Relaxed structures from a DFT study of these cases:
- methoxo(methyl)bis(methylcyclopentadienyl)hafnium adsorbed on bare TiN(100)
- the reaction Hf(MeCp)2Me(OMe) → Hf(MeCp)2(OMe)* + Me* (Hf(MeCp)2Me(OMe) = methoxo(methyl)bis(methylcyclopentadienyl)hafnium) on bare TiN(100)
- the reaction Hf(MeCp)2Me(OMe) → Hf(MeCp)2Me* + OMe* (Hf(MeCp)2Me(OMe) = methoxo(methyl)bis(methylcyclopentadienyl)hafnium) on bare TiN(100)
- the reaction Hf(MeCp)2Me(OMe) → C14H19HfO* + H* (by C-H scission, with the H going to the surface's N; Hf(MeCp)2Me(OMe) = methoxo(methyl)bis(methylcyclopentadienyl)hafnium) on bare TiN(100)

They can include metastable forms and reference structures, such as a clean host or a free molecule. Learned potentials proposed many of the starting structures, and made any amorphous part.

A slab (C14H20HfN52OTi52), relaxed in r2SCAN+rVV10 with the first 52 atoms held:
140
Lattice="10.77 0 0 0 10.77 0 0 0 30" pbc="T T F"
N 0 0 6
Ti 2.071 0.414 6
N 4.142 0.828 6
Ti 6.214 1.243 6
N 8.285 1.657 6
Ti 10.356 2.071 6
N 1.657 2.485 6
Ti 3.728 2.9 6
N 5.799 3.314 6
Ti 7.87 3.728 6
N 9.942 4.142 6
Ti 1.243 4.557 6
N 3.314 4.971 6
Ti 5.385 5.385 6
N 7.456 5.799 6
Ti 9.527 6.214 6
N 0.828 6.628 6
Ti 2.9 7.042 6
N 4.971 7.456 6
Ti 7.042 7.87 6
N 9.113 8.285 6
Ti 0.414 8.699 6
N 2.485 9.113 6
Ti 4.557 9.527 6
N 6.628 9.942 6
Ti 8.699 10.356 6
Ti 0 0 8.112
N 2.071 0.414 8.112
Ti 4.142 0.828 8.112
N 6.214 1.243 8.112
Ti 8.285 1.657 8.112
N 10.356 2.071 8.112
Ti 1.657 2.485 8.112
N 3.728 2.9 8.112
Ti 5.799 3.314 8.112
N 7.87 3.728 8.112
Ti 9.942 4.142 8.112
N 1.243 4.557 8.112
Ti 3.314 4.971 8.112
N 5.385 5.385 8.112
Ti 7.456 5.799 8.112
N 9.527 6.214 8.112
Ti 0.828 6.628 8.112
N 2.9 7.042 8.112
Ti 4.971 7.456 8.112
N 7.042 7.87 8.112
Ti 9.113 8.285 8.112
N 0.414 8.699 8.112
Ti 2.485 9.113 8.112
N 4.557 9.527 8.112
Ti 6.628 9.942 8.112
N 8.699 10.356 8.112
N 10.764 0.001 10.236
Ti 2.057 0.44 10.22
N 4.146 0.833 10.229
Ti 6.243 1.249 10.212
N 8.286 1.66 10.247
Ti 10.334 2.087 10.241
N 1.647 2.494 10.247
Ti 3.71 2.92 10.228
N 5.797 3.315 10.234
Ti 7.885 3.698 10.228
Ti 5.363 5.38 10.223
N 7.455 5.791 10.242
Ti 9.548 6.194 10.227
N 0.83 6.615 10.24
Ti 2.887 7.008 10.226
N 4.967 7.453 10.231
Ti 7.045 7.873 10.214
N 9.11 8.288 10.23
Ti 0.415 8.678 10.224
N 2.483 9.111 10.231
Ti 4.555 9.521 10.216
N 6.625 9.942 10.232
Ti 8.688 10.396 10.217
N 9.954 4.143 10.292
N 3.311 4.968 10.273
Ti 1.257 4.555 10.41
Ti 4.158 0.814 12.202
Ti 5.808 3.307 12.217
Ti 7.45 5.811 12.22
Ti 4.978 7.467 12.217
Ti 9.081 8.282 12.207
Ti 2.499 9.126 12.209
Ti 6.623 9.941 12.225
Ti 10.743 10.762 12.217
N 2.075 0.386 12.338
N 6.194 1.235 12.326
Ti 1.686 2.441 12.288
Ti 9.895 4.128 12.321
Ti 0.818 6.671 12.284
N 0.403 8.722 12.343
N 10.341 2.046 12.373
N 3.747 2.88 12.358
N 7.86 3.736 12.389
Ti 3.339 4.976 12.424
N 5.403 5.39 12.35
N 9.503 6.228 12.362
N 2.905 7.068 12.357
N 7.036 7.871 12.389
N 4.557 9.529 12.387
N 8.691 10.342 12.361
Ti 8.266 1.644 12.513
N 1.226 4.551 12.645
H 1.969 1.356 14.105
H 0.371 7.697 14.102
O 3.376 5.04 14.483
C 8.015 1.586 14.695
H 4.564 2.541 14.749
H 3.192 7.9 14.763
H 6.966 1.357 14.914
C 1.747 2.087 14.881
Hf 1.374 4.571 14.898
H 9.278 5.927 14.945
C 0.505 6.938 14.872
H 10.284 2.035 14.959
H 5.31 4.681 15.114
H 4.836 6.378 15.073
H 8.617 0.813 15.189
H 8.241 2.551 15.167
C 4.477 5.366 15.295
C 0.444 2.321 15.419
C 10.238 6.104 15.402
C 4.178 2.246 15.727
C 2.699 7.968 15.736
H 4.369 1.173 15.839
C 2.716 2.506 15.828
C 1.548 7.027 15.826
H 2.336 8.995 15.853
H 4.199 5.318 16.354
H 4.747 2.761 16.501
H 3.439 7.789 16.516
C 0.624 2.921 16.674
C 10.676 5.66 16.659
C 2.022 3.074 16.91
C 1.206 6.192 16.903
H 10.098 5.068 17.346
H 10.607 3.159 17.367
H 2.478 3.486 17.799
H 1.798 6.042 17.795

A slab (C14H20HfN52OTi52), relaxed in r2SCAN+rVV10 with the first 52 atoms held:
140
Lattice="10.77 0 0 0 10.77 0 0 0 30" pbc="T T F"
N 0 0 6
Ti 2.071 0.414 6
N 4.142 0.828 6
Ti 6.214 1.243 6
N 8.285 1.657 6
Ti 10.356 2.071 6
N 1.657 2.485 6
Ti 3.728 2.9 6
N 5.799 3.314 6
Ti 7.87 3.728 6
N 9.942 4.142 6
Ti 1.243 4.557 6
N 3.314 4.971 6
Ti 5.385 5.385 6
N 7.456 5.799 6
Ti 9.527 6.214 6
N 0.828 6.628 6
Ti 2.9 7.042 6
N 4.971 7.456 6
Ti 7.042 7.87 6
N 9.113 8.285 6
Ti 0.414 8.699 6
N 2.485 9.113 6
Ti 4.557 9.527 6
N 6.628 9.942 6
Ti 8.699 10.356 6
Ti 0 0 8.112
N 2.071 0.414 8.112
Ti 4.142 0.828 8.112
N 6.214 1.243 8.112
Ti 8.285 1.657 8.112
N 10.356 2.071 8.112
Ti 1.657 2.485 8.112
N 3.728 2.9 8.112
Ti 5.799 3.314 8.112
N 7.87 3.728 8.112
Ti 9.942 4.142 8.112
N 1.243 4.557 8.112
Ti 3.314 4.971 8.112
N 5.385 5.385 8.112
Ti 7.456 5.799 8.112
N 9.527 6.214 8.112
Ti 0.828 6.628 8.112
N 2.9 7.042 8.112
Ti 4.971 7.456 8.112
N 7.042 7.87 8.112
Ti 9.113 8.285 8.112
N 0.414 8.699 8.112
Ti 2.485 9.113 8.112
N 4.557 9.527 8.112
Ti 6.628 9.942 8.112
N 8.699 10.356 8.112
Ti 2.049 0.412 10.221
N 4.147 0.832 10.232
Ti 6.249 1.237 10.235
Ti 10.333 2.048 10.24
N 1.652 2.484 10.232
Ti 3.735 2.904 10.215
N 5.802 3.311 10.234
Ti 7.867 3.743 10.228
N 9.941 4.137 10.234
Ti 1.237 4.552 10.213
N 3.32 4.97 10.232
Ti 5.416 5.391 10.21
Ti 9.495 6.21 10.217
N 0.82 6.626 10.233
Ti 2.901 7.034 10.212
N 4.974 7.455 10.23
Ti 7.054 7.86 10.233
Ti 0.392 8.708 10.221
N 2.487 9.111 10.227
Ti 4.584 9.533 10.221
N 6.64 9.939 10.245
N 10.756 10.766 10.246
N 8.287 1.657 10.282
N 7.456 5.799 10.267
N 9.106 8.292 10.278
Ti 8.691 10.362 10.422
Ti 4.13 0.848 12.211
Ti 1.662 2.508 12.217
Ti 5.786 3.321 12.22
Ti 9.95 4.156 12.219
Ti 3.304 4.965 12.221
Ti 0.851 6.619 12.213
Ti 4.968 7.425 12.212
Ti 2.496 9.089 12.203
Ti 0.044 0.006 12.289
N 2.091 0.418 12.349
N 7.872 3.739 12.307
N 7.022 7.853 12.346
Ti 9.116 8.222 12.288
N 0.44 8.681 12.34
N 4.527 9.519 12.33
Ti 6.583 9.949 12.291
N 6.187 1.252 12.384
Ti 8.281 1.682 12.375
N 10.378 2.087 12.372
N 3.723 2.904 12.384
N 1.245 4.559 12.386
N 5.372 5.378 12.358
N 9.541 6.212 12.37
N 2.902 7.036 12.383
Ti 7.439 5.783 12.55
N 8.705 10.322 12.655
H 5.517 9.644 14.042
H 1.147 0.021 14.175
H 7.507 2.364 14.406
O 7.513 5.716 14.427
H 9.261 2.48 14.579
H 0.244 8.291 14.71
C 6.248 9.78 14.841
C 8.387 1.899 14.879
H 9.3 4.778 14.908
Hf 8.63 10.387 14.867
C 0.405 10.51 14.921
H 0.549 2.509 15.12
H 6.938 7.676 15.189
C 8.581 5.527 15.287
C 0.025 9.181 15.276
H 5.878 1.122 15.425
H 9.149 6.461 15.439
C 6.861 8.697 15.548
C 6.275 0.15 15.676
H 8.231 2.135 15.937
C 0.029 0.611 15.977
C 0.451 2.034 16.1
H 8.233 5.168 16.266
C 10.16 9.247 16.524
H 1.43 2.081 16.587
H 10.521 2.623 16.693
C 7.218 9.173 16.825
C 6.913 10.559 16.874
C 10.14 10.602 16.948
H 9.783 8.399 17.065
H 7.105 0.444 17.713
H 8.036 7.381 17.687
H 9.72 0.207 17.871
C 7.622 8.341 17.995
H 6.734 8.13 18.598
H 8.338 8.847 18.647

A slab (C14H20HfN52OTi52), relaxed in r2SCAN+rVV10 with the first 52 atoms held:
140
Lattice="10.77 0 0 0 10.77 0 0 0 30" pbc="T T F"
N 0 0 6
Ti 2.071 0.414 6
N 4.142 0.828 6
Ti 6.214 1.243 6
N 8.285 1.657 6
Ti 10.356 2.071 6
N 1.657 2.485 6
Ti 3.728 2.9 6
N 5.799 3.314 6
Ti 7.87 3.728 6
N 9.942 4.142 6
Ti 1.243 4.557 6
N 3.314 4.971 6
Ti 5.385 5.385 6
N 7.456 5.799 6
Ti 9.527 6.214 6
N 0.828 6.628 6
Ti 2.9 7.042 6
N 4.971 7.456 6
Ti 7.042 7.87 6
N 9.113 8.285 6
Ti 0.414 8.699 6
N 2.485 9.113 6
Ti 4.557 9.527 6
N 6.628 9.942 6
Ti 8.699 10.356 6
Ti 0 0 8.112
N 2.071 0.414 8.112
Ti 4.142 0.828 8.112
N 6.214 1.243 8.112
Ti 8.285 1.657 8.112
N 10.356 2.071 8.112
Ti 1.657 2.485 8.112
N 3.728 2.9 8.112
Ti 5.799 3.314 8.112
N 7.87 3.728 8.112
Ti 9.942 4.142 8.112
N 1.243 4.557 8.112
Ti 3.314 4.971 8.112
N 5.385 5.385 8.112
Ti 7.456 5.799 8.112
N 9.527 6.214 8.112
Ti 0.828 6.628 8.112
N 2.9 7.042 8.112
Ti 4.971 7.456 8.112
N 7.042 7.87 8.112
Ti 9.113 8.285 8.112
N 0.414 8.699 8.112
Ti 2.485 9.113 8.112
N 4.557 9.527 8.112
Ti 6.628 9.942 8.112
N 8.699 10.356 8.112
Ti 2.069 0.416 10.225
N 4.146 0.829 10.234
Ti 6.232 1.222 10.24
N 8.287 1.648 10.236
Ti 10.345 2.06 10.23
N 1.656 2.487 10.234
Ti 3.731 2.903 10.214
N 5.8 3.312 10.236
Ti 7.87 3.715 10.235
N 9.94 4.146 10.233
Ti 1.245 4.558 10.215
N 3.314 4.972 10.231
Ti 5.382 5.395 10.219
N 7.453 5.801 10.238
Ti 9.518 6.235 10.22
N 0.827 6.629 10.235
Ti 2.902 7.042 10.216
N 4.977 7.46 10.232
Ti 0.38 8.694 10.225
N 2.487 9.114 10.233
Ti 4.586 9.529 10.233
N 10.767 10.766 10.237
Ti 7.06 7.898 10.251
N 9.11 8.285 10.272
N 6.633 9.942 10.272
Ti 8.689 10.334 10.254
Ti 0.103 0.017 12.218
Ti 4.115 0.847 12.227
Ti 8.275 1.756 12.248
Ti 1.659 2.505 12.228
Ti 5.776 3.325 12.225
Ti 9.955 4.164 12.221
Ti 3.31 4.968 12.224
Ti 7.44 5.772 12.227
Ti 0.851 6.63 12.226
Ti 4.961 7.432 12.238
Ti 2.504 9.104 12.214
N 0.437 8.705 12.337
N 2.079 0.42 12.407
N 6.198 1.259 12.367
N 10.367 2.08 12.385
N 3.724 2.907 12.389
N 7.863 3.741 12.404
N 1.247 4.558 12.386
N 5.374 5.38 12.388
N 9.533 6.193 12.375
N 2.893 7.036 12.378
N 7.034 7.856 12.381
Ti 9.116 8.157 12.419
N 4.536 9.522 12.372
Ti 6.522 9.93 12.365
N 8.71 10.408 12.48
H 8.779 10.135 13.476
H 7.446 1.506 14.457
H 4.79 8.248 14.479
H 9.112 2.153 14.636
O 6.512 9.953 14.61
H 4.506 10.472 14.613
H 9.476 7.2 14.71
C 9.376 8.29 14.744
H 10.386 8.703 14.778
H 7.166 6.123 14.866
H 4.369 6.556 14.857
H 5.611 0.975 15.187
C 8.203 1.863 15.172
C 5.425 10.666 15.182
C 4.64 7.522 15.29
H 10.492 0.083 15.504
H 7.792 2.769 15.625
C 7.017 6.658 15.794
H 3.782 7.88 15.862
Hf 7.839 9.071 15.999
C 5.862 7.395 16.132
C 9.698 0.052 16.237
C 8.523 0.827 16.194
H 5.236 10.347 16.213
H 8.892 6.226 16.916
C 7.927 6.705 16.877
C 7.747 0.475 17.329
C 6.083 7.952 17.415
C 9.678 10.019 17.404
H 6.796 0.908 17.602
H 10.443 9.321 17.706
C 7.348 7.498 17.884
H 5.38 8.559 17.968
C 8.479 10.304 18.092
H 7.779 7.7 18.85
H 8.171 9.892 19.038

A slab (C14H20HfN52OTi52), relaxed in r2SCAN+rVV10 with the first 52 atoms held:
140
Lattice="10.77 0 0 0 10.77 0 0 0 30" pbc="T T F"
N 0 0 6
Ti 2.071 0.414 6
N 4.142 0.828 6
Ti 6.214 1.243 6
N 8.285 1.657 6
Ti 10.356 2.071 6
N 1.657 2.485 6
Ti 3.728 2.9 6
N 5.799 3.314 6
Ti 7.87 3.728 6
N 9.942 4.142 6
Ti 1.243 4.557 6
N 3.314 4.971 6
Ti 5.385 5.385 6
N 7.456 5.799 6
Ti 9.527 6.214 6
N 0.828 6.628 6
Ti 2.9 7.042 6
N 4.971 7.456 6
Ti 7.042 7.87 6
N 9.113 8.285 6
Ti 0.414 8.699 6
N 2.485 9.113 6
Ti 4.557 9.527 6
N 6.628 9.942 6
Ti 8.699 10.356 6
Ti 0 0 8.112
N 2.071 0.414 8.112
Ti 4.142 0.828 8.112
N 6.214 1.243 8.112
Ti 8.285 1.657 8.112
N 10.356 2.071 8.112
Ti 1.657 2.485 8.112
N 3.728 2.9 8.112
Ti 5.799 3.314 8.112
N 7.87 3.728 8.112
Ti 9.942 4.142 8.112
N 1.243 4.557 8.112
Ti 3.314 4.971 8.112
N 5.385 5.385 8.112
Ti 7.456 5.799 8.112
N 9.527 6.214 8.112
Ti 0.828 6.628 8.112
N 2.9 7.042 8.112
Ti 4.971 7.456 8.112
N 7.042 7.87 8.112
Ti 9.113 8.285 8.112
N 0.414 8.699 8.112
Ti 2.485 9.113 8.112
N 4.557 9.527 8.112
Ti 6.628 9.942 8.112
N 8.699 10.356 8.112
N 10.769 0 10.24
Ti 2.07 0.414 10.224
N 4.142 0.83 10.24
Ti 6.212 1.259 10.23
N 8.282 1.66 10.239
Ti 10.351 2.071 10.224
N 1.658 2.486 10.24
Ti 3.738 2.905 10.232
N 5.8 3.316 10.241
N 9.937 4.141 10.239
Ti 1.242 4.556 10.224
N 3.318 4.971 10.235
Ti 5.404 5.377 10.249
Ti 9.512 6.21 10.233
N 0.827 6.627 10.236
Ti 2.905 7.04 10.223
N 4.975 7.454 10.242
Ti 7.047 7.851 10.233
N 9.112 8.283 10.232
Ti 0.413 8.699 10.228
N 2.486 9.113 10.24
Ti 4.558 9.529 10.222
N 6.628 9.941 10.241
Ti 8.698 10.351 10.225
Ti 7.856 3.744 10.25
N 7.457 5.798 10.268
Ti 0.001 0 12.236
Ti 4.139 0.825 12.234
Ti 8.288 1.65 12.227
Ti 1.656 2.483 12.232
Ti 9.947 4.138 12.231
Ti 3.305 4.972 12.229
Ti 0.835 6.63 12.222
Ti 4.97 7.46 12.231
Ti 9.114 8.292 12.229
Ti 2.485 9.115 12.235
Ti 6.625 9.946 12.23
Ti 5.793 3.306 12.278
N 2.07 0.413 12.393
N 6.214 1.232 12.383
N 10.357 2.068 12.399
N 3.714 2.894 12.374
N 7.882 3.72 12.399
N 1.244 4.557 12.392
N 5.374 5.396 12.387
Ti 7.463 5.802 12.359
N 9.545 6.213 12.357
N 2.899 7.046 12.389
N 7.037 7.883 12.373
N 0.416 8.699 12.397
N 4.555 9.528 12.397
N 8.698 10.356 12.397
H 5.124 4.036 14.347
H 6.364 2.722 14.507
H 9.227 7.366 14.474
H 3.406 5.952 14.649
H 10.132 5.262 14.709
O 7.688 6.003 14.692
H 8.839 2.613 14.984
C 5.696 3.407 15.043
H 7.65 8.064 14.968
C 8.324 7.209 15.083
H 3.199 4.367 15.446
H 0.546 4.256 15.54
H 5.329 7.569 15.509
H 4.961 2.784 15.561
C 3.325 5.439 15.613
C 10.462 4.919 15.696
C 8.691 3.066 15.956
H 2.408 5.806 16.081
H 8.668 7.166 16.124
Hf 6.909 4.868 16.204
H 0.038 5.795 16.248
C 5.345 6.873 16.337
C 9.375 4.208 16.423
C 4.493 5.757 16.48
H 7.14 1.772 16.896
C 7.797 2.625 16.964
C 6.221 6.919 17.45
H 6.97 7.672 17.641
C 8.854 4.513 17.706
C 4.864 5.094 17.682
C 7.902 3.51 18.051
H 4.407 4.192 18.065
H 9.181 5.327 18.339
C 5.907 5.826 18.29
H 7.354 3.443 18.977
H 6.388 5.595 19.227
